Relaxed structures from a DFT study of the reaction GaMe3 → GaMe2* + Me* (dissociative adsorption) on bare β-Si3N4(0001)

They can include metastable forms, forms that only their symmetry keeps from distorting, and reference structures, such as a clean host or a free molecule. Many lattices were held, and may come from another functional. Learned potentials proposed many of the starting structures, and made any amorphous part.

A slab (3 C, 1 Ga, 27 H, 60 N and 45 Si atoms), relaxed in r2SCAN+rVV10 with the first 60 atoms held:
136
Lattice="13.1581 0 0 -6.5791 11.3953 0 0 0 25" pbc="T T F"
H 10.907 0.976 6
H 6.859 1.361 6
H 1.971 1.461 6
H 4.328 4.775 6
H 0.28 5.159 6
H 8.55 5.26 6
H -2.251 8.573 6
H 6.859 8.958 6
H 1.971 9.058 6
H 4.546 1.866 6.36
H -0.657 2.727 6.36
H 9.269 3.005 6.359
H -2.033 5.664 6.36
H 5.922 6.525 6.36
H 2.689 6.803 6.359
H 4.546 9.463 6.36
H -0.657 10.323 6.36
H -3.89 10.602 6.359
N 8.772 0 7.197
Si 10.487 0.212 7.197
Si 7.731 1.379 7.197
Si 1.52 2.207 7.197
N -0.203 2.392 7.197
N 4.609 2.426 7.197
N 8.752 2.779 7.197
N 2.193 3.798 7.197
Si 3.908 4.011 7.197
Si 1.152 5.177 7.197
Si 8.099 6.006 7.197
N -1.97 6.225 7.197
N 6.376 6.191 7.197
N 2.173 6.577 7.197
N -4.386 7.597 7.197
Si -2.672 7.809 7.197
Si 7.731 8.975 7.197
Si 1.52 9.804 7.197
N -0.203 9.989 7.197
N 4.609 10.023 7.197
N -4.406 10.375 7.197
N 4.386 0 8.649
N 10.985 1.02 8.649
N 1.97 1.372 8.649
N 6.783 1.406 8.649
Si 5.059 1.591 8.649
Si -1.152 2.42 8.649
Si 9.251 3.586 8.649
N -2.193 3.799 8.649
N 4.406 4.818 8.649
N 0.203 5.205 8.649
N 8.549 5.171 8.649
Si -1.52 5.389 8.649
Si 5.427 6.218 8.649
Si 2.672 7.384 8.649
N 4.386 7.597 8.649
N -2.173 8.617 8.649
N 1.97 8.969 8.649
N 6.782 9.003 8.649
Si 5.059 9.188 8.649
Si -1.152 10.017 8.649
Si -3.908 11.183 8.649
N 8.78 0.007 10.115
Si 10.511 0.205 10.121
Si 7.75 1.403 10.069
Si 1.488 2.208 10.069
N -0.229 2.367 10.106
N 4.652 2.415 10.112
N 8.74 2.822 10.111
N 2.195 3.8 10.121
Si 3.925 3.979 10.07
Si 1.169 5.204 10.069
Si 8.07 6.009 10.067
N -1.924 6.216 10.113
N 6.346 6.162 10.113
N 2.166 6.617 10.111
N 8.768 7.599 10.114
Si -2.658 7.781 10.069
Si 7.746 9.006 10.075
Si 1.497 9.814 10.07
N -0.229 9.952 10.108
N 4.649 10.017 10.111
N -4.423 10.42 10.114
N 6.814 1.326 11.532
N 2.034 1.44 11.537
N 4.336 4.823 11.541
N 0.245 5.143 11.543
N 8.6 5.242 11.537
N -2.266 8.627 11.538
N 2.027 9.037 11.539
N 10.96 1.001 11.595
Si 5.091 1.569 11.629
Si -1.17 2.409 11.628
Si 9.247 3.61 11.633
N -2.195 3.801 11.585
Si -1.493 5.374 11.635
Si 5.41 6.198 11.63
Si 2.659 7.415 11.626
N 4.387 7.593 11.62
N 6.807 8.931 11.554
Si 5.067 9.179 11.59
Si -1.169 9.994 11.633
Si -3.9 11.208 11.632
N -2.188 11.389 11.584
Si 7.961 1.454 12.779
Si 1.368 2.378 12.778
Si 3.9 3.766 12.791
Si 1.391 5.257 12.784
Si 7.916 6.159 12.779
Si -2.7 7.566 12.782
Si -5.203 9.066 12.803
Si 1.329 9.993 12.764
N 4.656 2.381 13.04
N -0.205 2.482 13.008
N 8.726 2.841 13.028
N -1.928 6.19 13.042
N 6.333 6.18 13.042
N 2.204 6.615 13.037
N -0.251 9.933 13.031
N 4.613 10.006 12.998
N -4.403 10.433 13.038
Si 10.562 0.191 13.094
N 8.757 0.004 13.216
N -4.379 7.594 13.242
N 2.229 3.809 13.261
Ga 4.602 9.028 14.635
C 11.032 0.977 14.699
H 10.74 2.028 14.736
H 2.199 8.245 14.824
H 12.105 0.917 14.883
H 7.148 9.334 14.965
H 6.652 7.624 15.233
C 6.371 8.667 15.377
H 10.489 0.456 15.5
C 2.858 8.826 15.479
H 2.413 9.806 15.675
H 2.926 8.287 16.427
H 6.369 8.877 16.452

A slab (3 C, 1 Ga, 27 H, 60 N and 45 Si atoms), relaxed in r2SCAN+rVV10 with the first 60 atoms held:
136
Lattice="13.1581 0 0 -6.5791 11.3953 0 0 0 25" pbc="T T F"
H 10.907 0.976 6
H 6.859 1.361 6
H 1.971 1.461 6
H 4.328 4.775 6
H 0.28 5.159 6
H 8.55 5.26 6
H -2.251 8.573 6
H 6.859 8.958 6
H 1.971 9.058 6
H 4.546 1.866 6.36
H -0.657 2.727 6.36
H 9.268 3.005 6.359
H -2.033 5.664 6.36
H 5.922 6.525 6.36
H 2.69 6.803 6.359
H 4.546 9.463 6.36
H -0.657 10.323 6.36
H -3.89 10.602 6.359
N 8.772 0 7.197
Si 10.487 0.212 7.197
Si 7.731 1.378 7.197
Si 1.52 2.207 7.197
N -0.203 2.392 7.197
N 4.609 2.426 7.197
N 8.752 2.779 7.197
N 2.193 3.798 7.197
Si 3.908 4.011 7.197
Si 1.152 5.177 7.197
Si 8.099 6.006 7.197
N -1.97 6.225 7.197
N 6.376 6.19 7.197
N 2.173 6.577 7.197
N -4.386 7.597 7.197
Si -2.672 7.809 7.197
Si 7.731 8.975 7.197
Si 1.52 9.804 7.197
N -0.203 9.989 7.197
N 4.609 10.023 7.197
N -4.406 10.375 7.197
N 4.386 0 8.649
N 10.985 1.02 8.649
N 1.97 1.372 8.649
N 6.782 1.406 8.649
Si 5.059 1.591 8.649
Si -1.152 2.42 8.649
Si 9.251 3.586 8.649
N -2.193 3.798 8.649
N 4.406 4.818 8.649
N 0.203 5.205 8.649
N 8.549 5.171 8.649
Si -1.52 5.39 8.649
Si 5.427 6.218 8.649
Si 2.672 7.384 8.649
N 4.386 7.597 8.649
N -2.173 8.617 8.649
N 1.97 8.969 8.649
N 6.782 9.003 8.649
Si 5.059 9.188 8.649
Si -1.152 10.017 8.649
Si -3.908 11.183 8.649
Si 10.496 0.189 10.067
Si 7.741 1.4 10.071
Si 1.5 2.222 10.068
N -0.231 2.364 10.108
N 4.653 2.416 10.106
N 8.734 2.821 10.112
N 2.201 3.814 10.117
Si 3.942 3.989 10.13
Si 1.171 5.206 10.074
Si 8.067 6.013 10.058
N -1.932 6.21 10.116
N 6.348 6.177 10.124
N 2.162 6.629 10.119
N -4.386 7.598 10.128
Si -2.651 7.779 10.07
Si 7.748 9.009 10.067
Si 1.491 9.805 10.07
N -0.228 9.947 10.108
N 4.658 10.018 10.112
N -4.421 10.416 10.112
N 2.194 11.393 10.108
N 10.877 1.047 11.532
N 6.807 1.307 11.527
N 2.02 1.44 11.526
N 0.235 5.14 11.545
N 8.588 5.228 11.528
N -2.242 8.627 11.535
N 2.027 9.051 11.55
Si 5.057 1.586 11.636
Si -1.164 2.4 11.633
Si 9.252 3.592 11.631
N 10.963 3.794 11.594
N 4.371 4.807 11.61
Si -1.491 5.368 11.635
Si 5.368 6.203 11.606
Si 2.656 7.415 11.647
N 4.386 7.612 11.63
N 6.821 8.936 11.551
Si 5.082 9.198 11.634
Si -1.17 10.014 11.622
Si -3.897 11.234 11.621
N -2.191 11.385 11.552
Si 7.907 1.483 12.794
Si 1.341 2.378 12.768
Si 1.407 5.231 12.782
Si 8.017 6.191 12.761
Si -2.666 7.598 12.796
Si -5.174 9.111 12.767
Si 1.317 9.97 12.786
Si 3.848 11.393 12.78
N -0.244 2.329 13.027
N 4.677 2.372 13.024
N 8.728 2.84 13.042
N -1.985 6.171 13.04
N 6.402 6.26 13.022
N 2.153 6.633 13.042
N -0.262 9.961 13.041
N 4.643 10.026 13.029
N -4.363 10.454 13.046
Si 4.017 3.863 13.095
N 2.187 3.78 13.222
N 8.752 0.019 13.256
N -4.356 7.641 13.253
C 4.397 4.728 14.701
H 4.018 5.757 14.697
H 5.463 4.593 14.928
Ga 6.067 6.68 14.911
H 3.948 8.07 14.856
H 8.126 5.118 15.282
H 3.86 4.206 15.499
C 4.819 8.034 15.51
H 5.279 9.024 15.513
C 7.606 5.899 15.856
H 8.333 6.671 16.121
H 4.514 7.779 16.529
H 7.273 5.427 16.785

A slab (3 C, 1 Ga, 27 H, 60 N and 45 Si atoms), relaxed in r2SCAN+rVV10 with the first 60 atoms held:
136
Lattice="13.1581 0 0 -6.5791 11.3953 0 0 0 25" pbc="T T F"
H 10.907 0.976 6
H 6.859 1.361 6
H 1.971 1.461 6
H 4.328 4.775 6
H 0.28 5.159 6
H 8.55 5.26 6
H -2.251 8.573 6
H 6.859 8.958 6
H 1.971 9.058 6
H 4.546 1.866 6.36
H -0.657 2.727 6.36
H 9.269 3.005 6.359
H -2.033 5.664 6.36
H 5.922 6.525 6.36
H 2.689 6.803 6.359
H 4.546 9.463 6.36
H -0.657 10.323 6.36
H -3.89 10.602 6.359
N 8.772 0 7.197
Si 10.487 0.212 7.197
Si 7.731 1.379 7.197
Si 1.52 2.207 7.197
N -0.203 2.392 7.197
N 4.609 2.426 7.197
N 8.752 2.779 7.197
N 2.193 3.798 7.197
Si 3.908 4.011 7.197
Si 1.152 5.177 7.197
Si 8.099 6.006 7.197
N -1.97 6.225 7.197
N 6.376 6.191 7.197
N 2.173 6.577 7.197
N -4.386 7.597 7.197
Si -2.672 7.809 7.197
Si 7.731 8.975 7.197
Si 1.52 9.804 7.197
N -0.203 9.989 7.197
N 4.609 10.023 7.197
N -4.406 10.375 7.197
N 4.386 0 8.649
N 10.985 1.02 8.649
N 1.97 1.372 8.649
N 6.783 1.406 8.649
Si 5.059 1.591 8.649
Si -1.152 2.42 8.649
Si 9.251 3.586 8.649
N -2.193 3.799 8.649
N 4.406 4.818 8.649
N 0.203 5.205 8.649
N 8.549 5.171 8.649
Si -1.52 5.389 8.649
Si 5.427 6.218 8.649
Si 2.672 7.384 8.649
N 4.386 7.597 8.649
N -2.173 8.617 8.649
N 1.97 8.969 8.649
N 6.782 9.003 8.649
Si 5.059 9.188 8.649
Si -1.152 10.017 8.649
Si -3.908 11.183 8.649
N 8.779 0.007 10.115
Si 10.511 0.205 10.122
Si 7.75 1.403 10.069
Si 1.488 2.209 10.069
N -0.229 2.367 10.106
N 4.653 2.414 10.113
N 8.74 2.822 10.111
N 2.196 3.8 10.122
Si 3.926 3.979 10.07
Si 1.169 5.204 10.07
Si 8.069 6.009 10.068
N -1.925 6.216 10.113
N 6.346 6.162 10.114
N 2.166 6.617 10.111
N 8.768 7.599 10.115
Si -2.658 7.781 10.069
Si 7.746 9.005 10.075
Si 1.497 9.813 10.07
N -0.229 9.952 10.109
N 4.649 10.017 10.111
N -4.423 10.42 10.114
N 6.815 1.326 11.533
N 2.034 1.44 11.536
N 4.338 4.823 11.542
N 0.243 5.144 11.543
N 8.597 5.241 11.539
N -2.266 8.627 11.539
N 2.027 9.037 11.539
N 10.96 1.001 11.596
Si 5.092 1.569 11.63
Si -1.171 2.408 11.628
Si 9.246 3.609 11.633
N 10.962 3.8 11.585
Si -1.494 5.374 11.635
Si 5.41 6.198 11.63
Si 2.659 7.415 11.626
N 4.386 7.594 11.619
N 6.807 8.931 11.553
Si 5.067 9.179 11.59
Si -1.168 9.994 11.633
Si -3.9 11.208 11.633
N -2.188 11.388 11.586
Si 7.962 1.452 12.78
Si 1.368 2.377 12.777
Si 3.899 3.766 12.791
Si 1.39 5.256 12.785
Si 7.915 6.16 12.781
Si -2.701 7.566 12.783
Si -5.204 9.067 12.803
Si 1.331 9.992 12.765
N 4.654 2.38 13.041
N -0.205 2.482 13.008
N 8.728 2.839 13.029
N -1.932 6.187 13.043
N 6.331 6.186 13.044
N 2.204 6.613 13.036
N -0.249 9.933 13.031
N 4.614 10.005 12.999
N -4.404 10.433 13.038
Si 10.563 0.19 13.095
N 8.759 0.002 13.218
N -4.38 7.595 13.244
N 2.229 3.808 13.261
Ga 4.612 9.02 14.632
C 11.041 0.971 14.7
H 10.745 2.02 14.748
H 2.189 8.268 14.807
H 12.115 0.911 14.875
H 7.163 9.346 14.979
H 6.672 7.649 15.305
C 6.379 8.694 15.399
H 10.505 0.439 15.498
C 2.872 8.8 15.48
H 2.45 9.776 15.738
H 2.943 8.207 16.394
H 6.354 8.949 16.465

A slab (3 C, 1 Ga, 27 H, 60 N and 45 Si atoms), relaxed in r2SCAN+rVV10 with the first 60 atoms held:
136
Lattice="13.1581 0 0 -6.5791 11.3953 0 0 0 25" pbc="T T F"
H 10.907 0.976 6
H 6.859 1.361 6
H 1.971 1.461 6
H 4.328 4.775 6
H 0.28 5.159 6
H 8.55 5.26 6
H -2.251 8.573 6
H 6.859 8.958 6
H 1.971 9.058 6
H 4.546 1.866 6.36
H -0.657 2.727 6.36
H 9.269 3.005 6.359
H -2.033 5.664 6.36
H 5.922 6.525 6.36
H 2.689 6.803 6.359
H 4.546 9.463 6.36
H -0.657 10.323 6.36
H -3.89 10.602 6.359
N 8.772 0 7.197
Si 10.487 0.212 7.197
Si 7.731 1.379 7.197
Si 1.52 2.207 7.197
N -0.203 2.392 7.197
N 4.609 2.426 7.197
N 8.752 2.779 7.197
N 2.193 3.798 7.197
Si 3.908 4.011 7.197
Si 1.152 5.177 7.197
Si 8.099 6.006 7.197
N -1.97 6.225 7.197
N 6.376 6.191 7.197
N 2.173 6.577 7.197
N -4.386 7.597 7.197
Si -2.672 7.809 7.197
Si 7.731 8.975 7.197
Si 1.52 9.804 7.197
N -0.203 9.989 7.197
N 4.609 10.023 7.197
N -4.406 10.375 7.197
N 4.386 0 8.649
N 10.985 1.02 8.649
N 1.97 1.372 8.649
N 6.783 1.406 8.649
Si 5.059 1.591 8.649
Si -1.152 2.42 8.649
Si 9.251 3.586 8.649
N -2.193 3.799 8.649
N 4.406 4.818 8.649
N 0.203 5.205 8.649
N 8.549 5.171 8.649
Si -1.52 5.389 8.649
Si 5.427 6.218 8.649
Si 2.672 7.384 8.649
N 4.386 7.597 8.649
N -2.173 8.617 8.649
N 1.97 8.969 8.649
N 6.782 9.003 8.649
Si 5.059 9.188 8.649
Si -1.152 10.017 8.649
Si -3.908 11.183 8.649
N 8.779 0.007 10.115
Si 10.511 0.205 10.121
Si 7.75 1.402 10.069
Si 1.487 2.208 10.069
N -0.229 2.368 10.106
N 4.652 2.414 10.113
N 8.74 2.821 10.111
N 2.195 3.8 10.122
Si 3.925 3.978 10.07
Si 1.169 5.204 10.07
Si 8.07 6.009 10.067
N -1.924 6.217 10.113
N 6.346 6.162 10.113
N 2.167 6.617 10.111
N 8.769 7.599 10.115
Si -2.657 7.781 10.069
Si 7.746 9.005 10.074
Si 1.497 9.813 10.072
N -0.23 9.951 10.109
N 4.649 10.017 10.11
N -4.423 10.42 10.114
N 6.814 1.326 11.533
N 2.033 1.439 11.537
N 4.337 4.822 11.541
N 0.244 5.146 11.544
N 8.599 5.242 11.537
N -2.266 8.626 11.539
N 2.026 9.036 11.541
N 10.96 1.002 11.595
Si 5.091 1.568 11.63
Si -1.17 2.409 11.628
Si 9.247 3.609 11.633
N -2.195 3.801 11.585
Si -1.494 5.374 11.636
Si 5.41 6.197 11.63
Si 2.659 7.414 11.626
N 4.387 7.594 11.623
N 6.807 8.929 11.552
Si 5.068 9.18 11.588
Si -1.168 9.994 11.634
Si -3.901 11.208 11.634
N -2.189 11.388 11.587
Si 7.962 1.451 12.779
Si 1.368 2.377 12.778
Si 3.899 3.766 12.79
Si 1.391 5.256 12.786
Si 7.915 6.157 12.781
Si -2.701 7.565 12.784
Si -5.202 9.065 12.799
Si 1.332 9.989 12.771
N 4.654 2.38 13.041
N -0.205 2.483 13.008
N 8.727 2.839 13.028
N -1.932 6.187 13.044
N 6.332 6.18 13.043
N 2.208 6.611 13.037
N -0.249 9.932 13.031
N 4.615 10.007 12.995
N -4.407 10.433 13.04
Si 10.563 0.192 13.094
N 8.759 0.003 13.218
N -4.381 7.594 13.246
N 2.23 3.807 13.262
Ga 4.557 8.997 14.61
C 11.036 0.976 14.698
H 10.731 2.022 14.747
H 2.067 8.404 14.714
H 12.11 0.923 14.876
H 7.089 9.302 14.987
H 6.601 7.598 15.264
C 6.308 8.639 15.397
C 2.791 8.826 15.424
H 10.503 0.439 15.495
H 2.438 9.799 15.777
H 2.81 8.139 16.273
H 6.285 8.859 16.469

A slab (3 C, 1 Ga, 27 H, 60 N and 45 Si atoms), relaxed in r2SCAN+rVV10 with the first 60 atoms held:
136
Lattice="13.1581 0 0 -6.5791 11.3953 0 0 0 25" pbc="T T F"
H 10.907 0.976 6
H 6.859 1.361 6
H 1.971 1.461 6
H 4.328 4.775 6
H 0.28 5.159 6
H 8.55 5.26 6
H -2.251 8.573 6
H 6.859 8.958 6
H 1.971 9.058 6
H 4.546 1.866 6.36
H -0.657 2.727 6.36
H 9.268 3.005 6.359
H -2.033 5.664 6.36
H 5.922 6.525 6.36
H 2.69 6.803 6.359
H 4.546 9.463 6.36
H -0.657 10.323 6.36
H -3.89 10.602 6.359
N 8.772 0 7.197
Si 10.487 0.212 7.197
Si 7.731 1.378 7.197
Si 1.52 2.207 7.197
N -0.203 2.392 7.197
N 4.609 2.426 7.197
N 8.752 2.779 7.197
N 2.193 3.798 7.197
Si 3.908 4.011 7.197
Si 1.152 5.177 7.197
Si 8.099 6.006 7.197
N -1.97 6.225 7.197
N 6.376 6.19 7.197
N 2.173 6.577 7.197
N -4.386 7.597 7.197
Si -2.672 7.809 7.197
Si 7.731 8.975 7.197
Si 1.52 9.804 7.197
N -0.203 9.989 7.197
N 4.609 10.023 7.197
N -4.406 10.375 7.197
N 4.386 0 8.649
N 10.985 1.02 8.649
N 1.97 1.372 8.649
N 6.782 1.406 8.649
Si 5.059 1.591 8.649
Si -1.152 2.42 8.649
Si 9.251 3.586 8.649
N -2.193 3.798 8.649
N 4.406 4.818 8.649
N 0.203 5.205 8.649
N 8.549 5.171 8.649
Si -1.52 5.39 8.649
Si 5.427 6.218 8.649
Si 2.672 7.384 8.649
N 4.386 7.597 8.649
N -2.173 8.617 8.649
N 1.97 8.969 8.649
N 6.782 9.003 8.649
Si 5.059 9.188 8.649
Si -1.152 10.017 8.649
Si -3.908 11.183 8.649
N 8.779 0.007 10.115
Si 10.511 0.205 10.122
Si 7.75 1.403 10.069
Si 1.487 2.208 10.07
N -0.23 2.367 10.107
N 4.652 2.414 10.113
N 8.74 2.822 10.111
N 2.195 3.8 10.122
Si 3.925 3.978 10.07
Si 1.168 5.204 10.07
Si 8.069 6.009 10.068
N -1.925 6.217 10.114
N 6.345 6.162 10.114
N 2.166 6.617 10.111
N 8.768 7.599 10.116
Si -2.658 7.782 10.07
Si 7.746 9.005 10.075
Si 1.497 9.813 10.071
N -0.23 9.952 10.109
N 4.649 10.017 10.111
N -4.423 10.42 10.114
N 6.814 1.326 11.533
N 2.034 1.439 11.537
N 4.337 4.822 11.542
N 0.243 5.145 11.543
N 8.597 5.241 11.539
N -2.266 8.627 11.539
N 2.026 9.037 11.541
N 10.96 1.001 11.596
Si 5.091 1.568 11.631
Si -1.171 2.409 11.628
Si 9.246 3.609 11.634
N 10.962 3.801 11.585
Si -1.494 5.374 11.636
Si 5.409 6.198 11.631
Si 2.658 7.415 11.626
N 4.386 7.594 11.621
N 6.807 8.931 11.552
Si 5.067 9.179 11.589
Si -1.168 9.994 11.634
Si -3.901 11.207 11.633
N -2.189 11.388 11.586
Si 7.961 1.452 12.78
Si 1.368 2.376 12.778
Si 3.899 3.766 12.791
Si 1.391 5.256 12.785
Si 7.914 6.159 12.783
Si -2.702 7.566 12.784
Si -5.205 9.065 12.803
Si 1.331 9.99 12.768
N 4.654 2.38 13.042
N -0.205 2.483 13.008
N 8.728 2.838 13.029
N -1.932 6.188 13.044
N 6.33 6.187 13.045
N 2.205 6.612 13.037
N -0.25 9.932 13.032
N 4.613 10.005 12.997
N -4.405 10.431 13.038
Si 10.563 0.19 13.095
N 8.758 0.003 13.217
N -4.38 7.594 13.245
N 2.229 3.808 13.262
Ga 4.578 9.004 14.618
C 11.041 0.971 14.699
H 10.748 2.021 14.747
H 2.121 8.335 14.767
H 12.116 0.908 14.874
H 7.143 9.23 14.953
H 6.574 7.589 15.393
C 6.326 8.65 15.413
H 10.506 0.44 15.498
C 2.824 8.826 15.452
H 2.438 9.81 15.735
H 2.866 8.204 16.349
H 6.308 8.987 16.456
